Relaxed structures from a DFT study of these cases:
- an O vacancy with added H near the interface of amorphous HfO2 on amorphous SiO2
- an O vacancy near the interface of amorphous HfO2 on amorphous SiO2

They can include metastable forms and reference structures, such as a clean host or a free molecule. Learned potentials proposed many of the starting structures, and made any amorphous part.

A periodic cell (HHf40O149Si35, charge +3), relaxed in HSE06:
225
Lattice="11 0 0 0 11 0 0 0 24.3671" pbc="T T T"
Si 7.949 2.327 0.147
O 6.963 3.631 0.106
Hf 7.993 7.342 0.056
Hf 3.212 10.711 0.217
O 0.703 8.623 0.444
O 1.123 3.248 0.54
Hf 4.305 7.588 0.838
O 7.008 1.194 0.92
O 9.273 2.774 1.019
Hf 10.576 4.64 1.067
O 6.217 8.033 1.23
Hf 10.746 10.237 1.21
O 1.518 0.217 1.299
O 8.702 5.738 1.286
O 8.984 8.653 1.407
Hf 7.25 10.033 1.48
O 3.937 0.824 1.838
O 3.343 9.229 1.886
O 9.065 0.125 1.981
Hf 2.209 2.096 2.001
O 0.566 5.939 2.287
O 4.189 3.303 2.377
O 3.404 6.678 2.418
Hf 5.659 1.894 2.568
O 7.378 2.935 2.917
Hf 7.831 4.914 2.932
O 0.194 9.087 2.937
O 5.809 10.757 2.918
O 0.233 1.665 2.98
Hf 9.26 1.885 3.046
O 9.78 4.142 3.159
Hf 1.663 7.651 3.177
O 1.723 3.623 3.346
O 5.903 5.436 3.434
O 7.597 9.23 3.351
Hf 3.905 4.976 3.499
Hf 9.346 8.295 3.457
Hf 3.719 10.446 3.484
O 2.603 1.054 3.916
O 8.242 6.618 4.031
Hf 0.344 5.042 4.257
O 8.253 0.619 4.412
O 10.936 7.151 4.497
O 2.804 8.746 4.466
O 5.465 1.646 4.572
O 2.188 6.006 4.566
Hf 1.123 2.069 4.883
Hf 6.697 10.197 4.855
O 9.972 2.395 5.213
O 3.881 3.852 5.22
O 7.483 4.405 5.312
O 4.676 10.221 5.266
Hf 6.603 6.275 5.375
O 6.178 8.248 5.39
O 9.244 9.003 5.425
O 0.296 0.226 5.512
O 4.522 6.295 5.505
O 1.244 3.897 5.795
O 10.095 5.294 5.889
Hf 9.27 0.467 6.124
Hf 4.199 8.314 6.053
Hf 4.495 2.185 6.174
Hf 9.954 7.338 6.329
Hf 8.925 3.724 6.417
Hf 2.773 5.189 6.457
O 2.405 1.522 6.569
O 7.373 10.704 6.757
O 8.043 6.689 6.926
O 0.429 8.482 7.14
Hf 1.191 10.506 7.107
O 8.426 1.917 7.232
O 2.813 9.364 7.288
O 5.982 2.834 7.491
O 3.355 6.839 7.639
O 4.717 0.736 7.746
O 3.53 3.75 7.749
O 1.112 5.79 7.768
O 5.121 8.725 7.888
O 10.372 10.938 7.902
O 5.825 5.693 8.172
Hf 6.799 0.974 8.273
O 9.095 4.362 8.368
Hf 2.288 2.275 8.54
O 0.541 3.037 8.463
Hf 1.67 7.662 8.562
O 2.144 0.283 8.842
Hf 7.823 6.027 8.858
Hf 4.026 10.184 8.867
Hf 5.253 3.852 9.119
O 9.802 6.729 9.11
Hf 0.01 4.776 9.223
Hf 4.91 7.255 9.252
O 6.107 10.436 9.537
O 8.483 1.042 9.674
O 6.928 7.597 9.711
O 3.195 8.4 9.693
O 0.422 9.108 9.773
Hf 10.195 10.833 9.873
O 3.686 2.665 9.991
O 6.12 2.184 10.096
O 7.04 4.515 10.062
O 1.063 6.529 10.256
O 4.22 5.508 10.424
Hf 8.159 2.871 10.554
O 9.066 9.334 10.737
O 1.477 4.13 10.797
Hf 10.364 7.695 10.797
O 0.159 1.15 10.884
O 9.937 3.803 10.865
Hf 7.036 9.346 10.938
O 5.112 8.359 11.199
O 3.928 10.664 11.173
H 4.652 5.565 11.287
Hf 4.342 1.598 11.537
O 8.849 6.631 11.671
Hf 0.391 2.794 11.923
Hf 1.895 5.697 12.019
Si 4.148 9.302 12.099
O 7.153 10.899 12.145
O 2.569 2.062 12.419
O 8.108 2.34 12.403
O 0.47 7.105 12.58
O 2.802 8.723 12.783
O 7.158 8.147 12.874
O 5.602 1.854 12.97
Si 7.11 1.234 13.056
Si 8.288 6.967 13.125
O 3.435 5.998 13.211
O 0.883 4.475 13.336
O 5.098 9.683 13.382
O 0.398 1.909 13.71
O 2.149 10.924 13.845
Si 1.935 1.498 13.855
O 7.681 5.744 13.964
O 9.421 7.741 13.998
Si 10.993 7.462 14.133
Si 6.145 8.666 14.104
Si 2.231 9.382 14.192
O 5.391 7.312 14.501
O 0.774 8.794 14.522
O 7.539 0.921 14.564
Si 4.331 6.071 14.564
O 9.608 4.197 14.671
O 5.015 4.612 14.711
Si 0.164 4.619 14.842
O 2.771 2.188 15.01
O 0.329 6.224 15.084
O 7.12 9.393 15.149
Si 8.249 4.885 15.238
O 3.183 9.139 15.447
Si 7.769 10.811 15.697
O 7.16 3.842 15.813
Si 5.553 3.837 16.048
O 3.539 6.32 15.955
O 0.75 3.871 16.114
O 9.326 10.839 16.15
O 4.993 2.333 16.259
Si 3.453 1.888 16.448
O 8.658 5.912 16.413
O 3.206 0.36 16.83
O 0.397 1.33 16.883
Si 3.429 9.783 16.916
O 6.978 0.158 17.044
Si 0.994 2.796 17.314
O 4.96 4.623 17.342
O 4.952 9.591 17.313
Si 10.063 0.557 17.419
Si 4.274 6.094 17.399
O 2.595 2.739 17.521
O 5.546 7.059 17.606
Si 8.929 5.767 18.003
O 2.519 9.02 17.989
Si 6.215 10.196 18.072
O 9.191 1.695 18.191
O 8.904 4.218 18.391
O 10.287 6.527 18.404
O 3.205 6.466 18.543
O 7.076 8.913 18.547
O 10.356 10.445 18.553
O 0.28 3.215 18.697
Si 6.544 7.411 18.822
O 7.773 6.421 18.866
Si 9.703 2.991 19.023
Si 2.634 7.88 19.135
O 5.871 0.078 19.368
O 1.191 7.647 19.724
Si 10.668 7.205 19.821
Si 9.82 10.131 20.053
O 9.81 8.527 20.204
O 5.862 7.195 20.259
O 3.589 8.415 20.343
O 8.342 10.712 20.346
Si 6.892 0.379 20.578
O 9.463 2.857 20.621
O 7.025 1.969 20.757
O 10.459 6.113 21.011
O 10.826 10.855 21.107
Si 4.632 7.537 21.221
Si 8.159 2.773 21.571
O 3.839 6.224 21.72
O 6.204 10.789 21.907
O 7.624 4.237 21.982
O 0.985 7.49 22.506
O 5.297 8.363 22.472
Si 0.351 0.296 22.552
O 0.915 1.83 22.555
Si 10.632 6.541 22.562
O 5.084 4.16 22.741
O 2.498 4.072 22.768
Si 3.773 5.096 22.887
O 1.656 10.258 22.91
O 8.406 1.988 22.994
Si 6.051 9.687 23.033
O 9.37 7.384 23.068
Si 6.577 4.566 23.175
Si 1.529 8.642 23.449
Si 1.87 2.767 23.48
O 10.794 5.327 23.629
O 6.691 6.094 23.611
O 3.1 8.609 23.847
O 7.453 9.346 23.785
O 10.359 10.982 23.76
O 2.972 1.766 24.145
O 3.83 5.898 24.286
O 5.184 10.271 24.288

A periodic cell (HHf40O149Si35, charge +3), relaxed in HSE06:
225
Lattice="11 0 0 0 11 0 0 0 24.3671" pbc="T T T"
Si 7.949 2.331 0.136
O 6.959 3.628 0.094
Hf 7.997 7.337 0.057
Hf 3.225 10.73 0.184
O 0.69 8.656 0.431
O 1.13 3.248 0.523
Hf 4.312 7.608 0.803
O 7.008 1.202 0.914
O 9.277 2.773 1.003
Hf 10.584 4.634 1.06
O 6.225 8.034 1.211
Hf 10.761 10.279 1.216
O 1.548 0.229 1.267
O 8.711 5.752 1.311
O 8.988 8.657 1.393
Hf 7.247 10.034 1.463
O 3.951 0.844 1.811
O 3.35 9.239 1.861
O 9.049 0.118 1.969
Hf 2.215 2.098 1.982
O 0.595 5.924 2.263
O 4.2 3.336 2.379
O 3.432 6.692 2.398
Hf 5.664 1.913 2.543
O 0.217 1.596 2.941
O 7.383 2.961 2.907
O 0.208 9.1 2.917
O 5.809 10.755 2.896
Hf 9.255 1.88 3.029
Hf 7.87 4.932 2.976
Hf 1.671 7.652 3.145
O 9.803 4.132 3.152
O 1.658 3.571 3.339
O 7.586 9.215 3.333
Hf 9.352 8.31 3.422
Hf 3.979 5.025 3.505
O 5.954 5.472 3.458
Hf 3.734 10.446 3.456
O 2.61 1.048 3.884
O 8.293 6.637 4.091
Hf 0.373 5.028 4.24
O 8.245 0.62 4.393
O 10.96 7.155 4.447
O 2.815 8.736 4.438
O 5.48 1.635 4.537
O 2.211 5.988 4.545
Hf 6.693 10.19 4.833
Hf 1.123 2.045 4.854
O 9.99 2.376 5.186
O 3.886 3.826 5.176
O 7.539 4.413 5.322
O 4.676 10.219 5.25
Hf 6.626 6.272 5.443
O 6.18 8.236 5.387
O 9.272 9.053 5.386
O 0.303 0.194 5.483
O 4.538 6.264 5.476
O 1.255 3.871 5.797
O 10.141 5.3 5.885
Hf 4.19 8.293 6.028
Hf 9.282 0.432 6.091
Hf 4.5 2.159 6.134
Hf 9.965 7.354 6.256
Hf 8.981 3.706 6.413
Hf 2.79 5.157 6.436
O 2.399 1.473 6.53
O 7.374 10.69 6.736
O 8.101 6.737 6.931
O 0.441 8.44 7.126
Hf 1.201 10.483 7.081
O 8.461 1.896 7.21
O 2.832 9.363 7.263
O 6.018 2.792 7.417
O 3.341 6.857 7.557
O 3.574 3.694 7.678
O 4.704 0.739 7.754
O 1.177 5.73 7.839
O 5.128 8.684 7.878
O 10.386 10.923 7.88
O 5.905 5.69 8.056
Hf 6.821 0.959 8.25
O 9.152 4.351 8.358
Hf 2.339 2.221 8.493
O 0.615 3.021 8.567
Hf 1.667 7.633 8.573
O 2.146 0.247 8.831
Hf 7.86 6.027 8.839
Hf 4.043 10.153 8.846
Hf 5.313 3.831 9.039
O 9.823 6.697 9.162
Hf 4.909 7.207 9.225
Hf 0.041 4.779 9.268
O 6.123 10.416 9.512
O 8.502 1.045 9.652
O 6.923 7.554 9.721
O 3.201 8.36 9.668
O 0.417 9.101 9.762
Hf 10.209 10.83 9.856
O 3.7 2.671 9.955
O 7.071 4.501 10.002
O 6.144 2.174 10.055
H 3.266 4.961 10.113
O 4.134 5.389 10.059
O 1.064 6.559 10.325
Hf 8.194 2.867 10.533
O 9.053 9.346 10.718
Hf 10.349 7.713 10.817
O 0.158 1.136 10.898
O 9.984 3.791 10.883
O 1.567 4.216 10.886
Hf 7.022 9.325 10.93
O 3.92 10.656 11.146
O 5.09 8.351 11.178
Hf 4.362 1.594 11.496
O 8.847 6.661 11.726
Hf 0.464 2.783 11.911
Si 4.12 9.291 12.078
O 7.122 10.89 12.128
Hf 1.793 5.771 12.182
O 2.594 2.05 12.41
O 8.099 2.332 12.375
O 0.381 7.175 12.647
O 2.763 8.721 12.765
O 5.595 1.86 12.945
O 7.118 8.15 12.885
Si 7.099 1.232 13.032
Si 8.254 6.985 13.169
O 3.338 6.043 13.326
O 0.788 4.486 13.387
O 5.055 9.677 13.37
O 0.422 1.904 13.69
O 2.168 10.92 13.849
Si 1.956 1.492 13.852
O 7.654 5.752 13.998
O 9.348 7.778 14.084
Si 6.104 8.675 14.108
Si 10.919 7.515 14.209
Si 2.215 9.376 14.192
O 7.529 0.932 14.543
O 5.364 7.325 14.535
Si 4.297 6.094 14.631
O 0.748 8.829 14.566
O 9.557 4.197 14.767
O 4.971 4.63 14.767
Si 0.104 4.639 14.901
O 2.768 2.192 15.016
O 0.273 6.251 15.124
O 7.078 9.417 15.142
Si 8.198 4.91 15.292
O 3.17 9.116 15.442
Si 7.743 10.828 15.683
O 7.119 3.861 15.866
O 3.53 6.346 16.035
Si 5.514 3.844 16.095
O 0.744 3.889 16.144
O 9.299 10.843 16.142
O 4.974 2.332 16.285
Si 3.437 1.876 16.456
O 8.595 5.956 16.455
O 3.198 0.341 16.814
O 0.371 1.334 16.872
Si 3.425 9.765 16.909
O 6.95 0.18 17.029
Si 0.977 2.789 17.325
O 4.951 9.57 17.296
Si 10.036 0.564 17.409
O 4.922 4.609 17.402
O 2.575 2.713 17.535
Si 4.275 6.095 17.465
O 5.57 7.033 17.645
Si 8.917 5.787 18.034
O 2.526 9.018 18
Si 6.208 10.197 18.052
O 9.163 1.706 18.173
O 8.9 4.233 18.393
O 10.288 6.541 18.405
O 7.094 8.925 18.516
O 10.331 10.457 18.548
O 3.223 6.482 18.619
O 0.263 3.199 18.711
Si 6.564 7.433 18.846
O 7.792 6.442 18.941
Si 9.682 2.991 19.019
Si 2.632 7.903 19.17
O 5.85 0.066 19.354
O 1.18 7.679 19.736
Si 10.661 7.221 19.824
Si 9.8 10.141 20.049
O 9.795 8.538 20.205
O 5.87 7.274 20.282
O 8.319 10.716 20.34
O 3.572 8.452 20.385
Si 6.865 0.37 20.568
O 9.433 2.844 20.611
O 6.989 1.96 20.759
O 10.46 6.121 21.008
O 10.8 10.872 21.102
Si 4.624 7.56 21.239
Si 8.131 2.764 21.562
O 3.845 6.226 21.697
O 6.174 10.762 21.889
O 7.604 4.231 21.967
Si 0.341 0.315 22.541
O 0.911 1.847 22.533
O 0.983 7.494 22.51
O 5.284 8.345 22.522
Si 10.63 6.545 22.561
O 2.487 4.088 22.746
O 5.073 4.164 22.741
Si 3.765 5.106 22.871
O 1.644 10.274 22.885
O 8.392 1.982 22.982
Si 6.056 9.679 23.036
O 9.367 7.386 23.063
Si 6.569 4.566 23.168
Si 1.515 8.665 23.437
Si 1.872 2.776 23.456
O 10.787 5.326 23.622
O 6.695 6.09 23.608
O 10.363 0.016 23.764
O 3.088 8.637 23.829
O 7.466 9.348 23.77
O 2.985 1.778 24.105
O 3.815 5.919 24.262
O 5.203 10.271 24.296

A periodic cell (HHf40O149Si35, charge +2, net moment 1 μB), relaxed in HSE06:
225
Lattice="11 0 0 0 11 0 0 0 24.3671" pbc="T T T"
O 6.952 3.67 0.047
Si 7.939 2.378 0.127
Hf 7.977 7.365 0.06
Hf 3.217 10.751 0.204
O 0.69 8.669 0.414
O 1.111 3.279 0.538
O 7.001 1.252 0.909
Hf 4.284 7.604 0.867
O 9.259 2.825 1.002
Hf 10.562 4.674 1.088
O 6.198 8.041 1.192
Hf 10.744 10.282 1.194
O 1.522 0.251 1.262
O 8.68 5.839 1.395
O 8.99 8.715 1.353
Hf 7.249 10.087 1.451
O 3.93 0.871 1.824
O 9.052 0.165 1.935
O 3.33 9.252 1.879
Hf 2.195 2.118 2.003
O 0.63 5.904 2.267
O 4.198 3.363 2.439
O 3.424 6.707 2.471
Hf 5.653 1.94 2.576
O 0.215 1.667 2.943
O 7.363 3.018 2.909
O 0.196 9.107 2.902
O 5.792 10.779 2.871
Hf 9.248 1.93 3.021
Hf 7.85 4.98 3.081
O 9.795 4.175 3.161
Hf 1.651 7.661 3.211
O 7.561 9.203 3.29
O 1.713 3.6 3.389
Hf 9.336 8.302 3.376
Hf 3.69 10.465 3.466
Hf 3.936 5.028 3.6
O 5.923 5.508 3.551
O 2.551 1.041 3.865
O 8.293 6.678 4.217
O 8.197 0.648 4.314
Hf 0.392 5.023 4.274
O 10.915 7.124 4.387
O 5.437 1.648 4.549
O 2.717 8.795 4.509
O 2.191 6.007 4.618
Hf 6.659 10.189 4.793
Hf 1.126 2.058 4.89
O 9.977 2.419 5.159
O 4.655 10.207 5.205
O 3.939 3.901 5.324
O 7.547 4.446 5.345
O 9.302 9.077 5.287
O 6.157 8.253 5.415
O 0.268 0.255 5.529
Hf 6.549 6.292 5.533
O 4.481 6.352 5.559
O 1.276 3.877 5.836
O 10.157 5.302 5.921
Hf 9.21 0.449 6.031
Hf 4.162 8.392 6.127
Hf 4.547 2.167 6.212
Hf 9.841 7.318 6.186
O 2.517 1.589 6.49
Hf 8.979 3.72 6.455
Hf 2.795 5.176 6.565
O 7.329 10.729 6.644
O 8.05 6.737 6.988
Hf 0.867 10.161 7.026
O 0.455 8.145 7.064
O 8.456 1.902 7.183
O 2.746 9.523 7.419
O 6.002 2.855 7.498
O 4.889 0.594 7.554
O 3.387 6.903 7.656
O 9.915 10.411 7.693
O 1.251 5.679 7.927
O 5.132 8.785 7.893
O 3.485 3.726 7.951
O 5.867 5.744 8.137
Hf 6.832 0.976 8.214
Hf 2.049 2.167 8.352
O 0.337 3.07 8.401
O 9.04 4.368 8.382
O 1.049 0.413 8.553
Hf 1.731 7.623 8.646
Hf 7.855 6.031 8.914
Hf 4.106 10.324 8.968
Hf 5.269 3.913 9.141
O 9.835 6.656 9.222
Hf 10.995 4.767 9.28
Hf 4.957 7.337 9.272
O 6.166 10.457 9.546
O 8.509 1.094 9.628
O 3.383 1.284 9.555
O 0.466 9.05 9.649
O 6.98 7.63 9.714
O 3.262 8.472 9.718
Hf 10.27 10.865 9.668
O 6.045 2.19 10.032
O 7.03 4.543 10.11
O 1.128 6.55 10.329
O 4.201 5.594 10.381
Hf 8.13 2.861 10.583
O 9.163 9.369 10.678
O 1.47 4.08 10.777
Hf 10.417 7.726 10.824
O 9.899 3.79 10.917
Hf 7.133 9.364 10.936
O 0.027 1.118 10.966
H 4.627 5.592 11.25
O 5.204 8.352 11.241
O 4.036 10.636 11.242
Hf 4.268 1.703 11.389
O 8.906 6.658 11.698
Hf 0.366 2.745 11.938
Hf 1.932 5.65 12.022
Si 4.243 9.304 12.145
O 7.269 10.847 12.189
O 2.522 2.099 12.378
O 7.996 2.353 12.431
O 0.526 7.095 12.612
O 2.881 8.713 12.806
O 5.516 1.681 12.882
O 7.23 8.15 12.907
Si 7.048 1.185 13.058
O 3.485 5.976 13.198
Si 8.35 6.971 13.155
O 0.907 4.467 13.35
O 5.167 9.662 13.452
Si 1.965 1.506 13.836
O 0.421 1.908 13.754
O 2.183 10.931 13.84
O 7.735 5.734 13.972
O 9.481 7.728 14.043
Si 6.212 8.64 14.136
Si 0.056 7.455 14.158
Si 2.284 9.387 14.184
Si 4.381 6.053 14.548
O 5.461 7.274 14.515
O 0.833 8.792 14.54
O 7.448 0.916 14.592
O 9.648 4.189 14.713
O 5.057 4.591 14.711
Si 0.207 4.614 14.854
O 2.825 2.191 14.984
O 0.381 6.215 15.115
O 7.175 9.36 15.203
Si 8.289 4.887 15.255
O 3.233 9.143 15.446
Si 7.769 10.814 15.709
O 7.2 3.85 15.843
O 3.575 6.309 15.934
Si 5.591 3.831 16.055
O 0.799 3.869 16.128
O 9.337 10.894 16.127
O 5.037 2.326 16.264
Si 3.493 1.886 16.424
O 8.681 5.933 16.422
O 3.241 0.362 16.819
O 0.433 1.329 16.893
Si 3.449 9.786 16.911
O 7.011 0.13 17.085
Si 1.04 2.79 17.318
O 4.979 4.618 17.342
Si 10.081 0.577 17.406
Si 4.295 6.09 17.382
O 4.958 9.579 17.354
O 2.642 2.729 17.51
O 5.571 7.048 17.608
Si 8.959 5.788 18.008
O 2.506 9.028 17.964
Si 6.226 10.181 18.104
O 9.227 1.718 18.193
O 8.97 4.239 18.39
O 10.305 6.569 18.409
O 3.212 6.473 18.512
O 10.35 10.45 18.533
O 7.07 8.897 18.608
O 0.336 3.21 18.709
Si 6.55 7.386 18.842
O 7.793 6.413 18.881
Si 9.754 3.007 19.027
Si 2.646 7.888 19.105
O 5.877 0.083 19.386
O 1.22 7.649 19.734
Si 10.69 7.229 19.832
Si 9.836 10.158 20.044
O 9.844 8.557 20.217
O 5.852 7.128 20.265
O 3.623 8.439 20.288
O 8.357 10.729 20.345
Si 6.912 0.409 20.576
O 9.501 2.881 20.622
O 7.06 2.001 20.716
O 10.46 6.139 21.019
O 10.848 10.902 21.078
Si 4.63 7.561 21.205
Si 8.18 2.804 21.551
O 3.795 6.289 21.738
O 7.625 4.267 21.931
O 6.231 10.861 21.924
O 5.3 8.428 22.415
Si 0.367 0.331 22.532
O 0.924 1.868 22.542
O 0.981 7.516 22.504
Si 10.617 6.58 22.572
O 5.077 4.218 22.685
O 2.487 4.117 22.771
Si 3.762 5.14 22.887
O 1.672 10.289 22.883
O 8.412 2.026 22.977
Si 6.05 9.729 23.018
Si 6.577 4.605 23.12
O 9.355 7.426 23.063
Si 1.534 8.675 23.436
Si 1.866 2.805 23.482
O 10.755 5.368 23.644
O 6.709 6.129 23.553
O 10.369 0.017 23.731
O 3.104 8.633 23.843
O 7.444 9.372 23.772
O 2.978 1.808 24.128
O 3.837 5.917 24.297
O 5.186 10.315 24.272

A periodic cell (HHf40O149Si35, charge +2, net moment 1 μB), relaxed in HSE06:
225
Lattice="11 0 0 0 11 0 0 0 24.3671" pbc="T T T"
Si 7.94 2.344 0.14
O 6.952 3.639 0.071
Hf 7.989 7.339 0.08
Hf 3.239 10.736 0.194
O 1.121 3.255 0.53
O 0.722 8.663 0.467
Hf 4.303 7.603 0.832
O 6.998 1.219 0.914
O 9.266 2.785 1.005
Hf 10.557 4.631 1.083
O 6.217 8.032 1.205
Hf 10.763 10.291 1.242
O 1.552 0.234 1.269
O 8.686 5.766 1.348
O 8.989 8.668 1.393
Hf 7.249 10.058 1.463
O 3.953 0.859 1.815
O 3.385 9.263 1.841
O 9.04 0.134 1.957
Hf 2.21 2.105 1.996
O 0.575 5.921 2.269
O 4.184 3.342 2.402
O 3.409 6.7 2.413
Hf 5.655 1.926 2.578
O 0.206 1.585 2.94
O 7.374 2.973 2.914
O 0.184 9.107 2.932
O 5.814 10.774 2.903
Hf 9.247 1.889 3.043
Hf 7.846 4.954 3.041
O 9.79 4.13 3.159
Hf 1.634 7.648 3.159
O 1.638 3.572 3.346
O 7.575 9.215 3.317
Hf 9.327 8.3 3.428
Hf 3.958 5.032 3.537
O 5.928 5.473 3.495
Hf 3.726 10.456 3.458
O 2.595 1.051 3.881
O 8.291 6.643 4.139
Hf 0.356 5.024 4.257
O 8.239 0.616 4.385
O 10.947 7.156 4.45
O 2.784 8.762 4.406
O 5.454 1.652 4.563
O 2.185 5.999 4.556
Hf 6.687 10.163 4.84
Hf 1.121 2.044 4.875
O 9.986 2.375 5.177
O 3.854 3.835 5.199
O 4.674 10.202 5.231
O 7.537 4.416 5.317
O 6.158 8.199 5.327
O 9.256 9.069 5.377
O 0.31 0.205 5.514
O 4.492 6.258 5.496
Hf 6.586 6.253 5.547
O 1.234 3.875 5.8
O 10.118 5.301 5.89
Hf 4.16 8.291 6.01
Hf 9.278 0.411 6.085
Hf 4.502 2.187 6.182
Hf 9.95 7.359 6.261
Hf 8.972 3.695 6.42
O 2.404 1.503 6.549
Hf 2.765 5.166 6.464
O 7.369 10.681 6.725
O 8.096 6.778 6.944
O 0.401 8.452 7.14
Hf 1.197 10.499 7.13
O 8.448 1.885 7.184
O 2.787 9.323 7.256
O 6.012 2.846 7.459
O 3.349 6.824 7.619
O 4.723 0.758 7.735
O 3.554 3.731 7.723
O 5.14 8.73 7.744
O 1.134 5.745 7.804
O 10.348 10.905 7.89
O 5.924 5.68 7.989
Hf 6.804 0.974 8.228
O 9.12 4.345 8.352
Hf 2.316 2.234 8.53
O 0.571 3.01 8.511
Hf 1.664 7.641 8.562
O 2.125 0.268 8.845
Hf 7.832 6.02 8.839
Hf 4.097 10.1 8.838
Hf 5.268 3.872 9.088
Hf 0.024 4.763 9.25
O 9.808 6.678 9.168
Hf 4.903 7.308 9.215
O 6.178 10.464 9.492
O 8.491 1.078 9.646
O 6.942 7.564 9.721
O 3.169 8.369 9.679
O 0.396 9.097 9.771
Hf 10.163 10.815 9.865
O 3.686 2.677 9.978
O 7.046 4.518 10.029
O 6.108 2.195 10.086
O 4.324 5.489 10.349
O 1.061 6.529 10.287
Hf 8.151 2.864 10.553
O 9.025 9.323 10.729
O 1.482 4.138 10.836
Hf 10.345 7.695 10.81
O 0.119 1.108 10.921
O 9.938 3.779 10.879
Hf 6.969 9.303 10.899
H 4.713 5.563 11.229
O 3.986 10.621 11.183
O 5.098 8.266 11.321
Hf 4.372 1.571 11.488
O 8.859 6.63 11.729
Hf 0.402 2.765 11.915
Hf 1.863 5.706 12.053
Si 4.156 9.277 12.145
O 7.091 10.876 12.121
O 2.584 2.018 12.397
O 8.088 2.31 12.398
O 0.45 7.12 12.614
O 2.783 8.729 12.812
O 7.166 8.159 12.915
Si 7.079 1.204 13.035
O 5.581 1.855 12.963
O 3.423 5.987 13.224
Si 8.284 6.979 13.169
O 0.854 4.471 13.352
O 5.074 9.685 13.45
O 0.421 1.913 13.718
Si 1.958 1.498 13.847
O 2.148 10.924 13.907
O 7.671 5.75 14.002
O 9.409 7.741 14.065
Si 6.136 8.659 14.126
Si 10.982 7.466 14.167
Si 2.221 9.377 14.221
O 7.511 0.891 14.548
O 5.387 7.299 14.52
Si 4.325 6.065 14.569
O 0.764 8.795 14.565
O 9.594 4.19 14.71
O 5.013 4.607 14.73
Si 0.151 4.615 14.854
O 2.79 2.207 15
O 0.325 6.218 15.108
O 7.103 9.372 15.194
Si 8.242 4.892 15.268
O 3.17 9.114 15.479
Si 7.743 10.805 15.7
O 7.156 3.851 15.855
O 3.533 6.313 15.964
Si 5.548 3.84 16.069
O 0.75 3.867 16.124
O 9.299 10.845 16.162
O 4.997 2.334 16.279
Si 3.455 1.891 16.439
O 8.659 5.92 16.441
O 3.211 0.361 16.815
O 0.387 1.326 16.884
Si 3.41 9.784 16.931
O 6.944 0.166 17.043
Si 0.992 2.788 17.314
Si 10.05 0.56 17.42
O 4.942 4.621 17.363
Si 4.279 6.103 17.4
O 4.922 9.574 17.362
O 2.592 2.726 17.521
O 5.574 7.044 17.588
Si 8.937 5.775 18.026
O 2.481 9.052 18.012
Si 6.201 10.198 18.078
O 9.185 1.702 18.194
O 8.91 4.228 18.417
O 10.3 6.53 18.424
O 3.222 6.505 18.546
O 7.075 8.92 18.545
O 10.353 10.453 18.557
O 0.284 3.206 18.702
Si 6.548 7.415 18.817
O 7.789 6.44 18.893
Si 9.708 2.991 19.032
Si 2.631 7.905 19.146
O 5.867 0.083 19.375
Si 10.675 7.209 19.843
O 1.202 7.639 19.753
Si 9.823 10.139 20.058
O 5.843 7.198 20.241
O 9.82 8.536 20.212
O 3.59 8.451 20.346
O 8.341 10.714 20.341
Si 6.896 0.388 20.575
O 9.476 2.852 20.628
O 7.034 1.979 20.739
O 10.457 6.122 21.032
O 10.821 10.871 21.111
Si 4.628 7.558 21.216
Si 8.163 2.778 21.568
O 3.822 6.252 21.71
O 6.215 10.808 21.908
O 7.624 4.245 21.956
O 0.916 1.845 22.546
O 0.972 7.5 22.536
O 5.311 8.38 22.454
Si 0.354 0.31 22.558
Si 10.618 6.554 22.586
O 5.08 4.187 22.703
O 2.49 4.094 22.754
Si 3.766 5.117 22.874
O 1.657 10.271 22.899
O 8.402 1.993 22.987
Si 6.07 9.695 23.026
Si 6.575 4.581 23.148
O 9.357 7.401 23.076
Si 1.871 2.783 23.472
Si 1.529 8.663 23.461
O 10.762 5.331 23.642
O 6.702 6.104 23.584
O 10.37 0.001 23.771
O 3.108 8.624 23.824
O 7.468 9.351 23.775
O 2.988 1.789 24.113
O 3.83 5.91 24.272
O 5.208 10.287 24.277
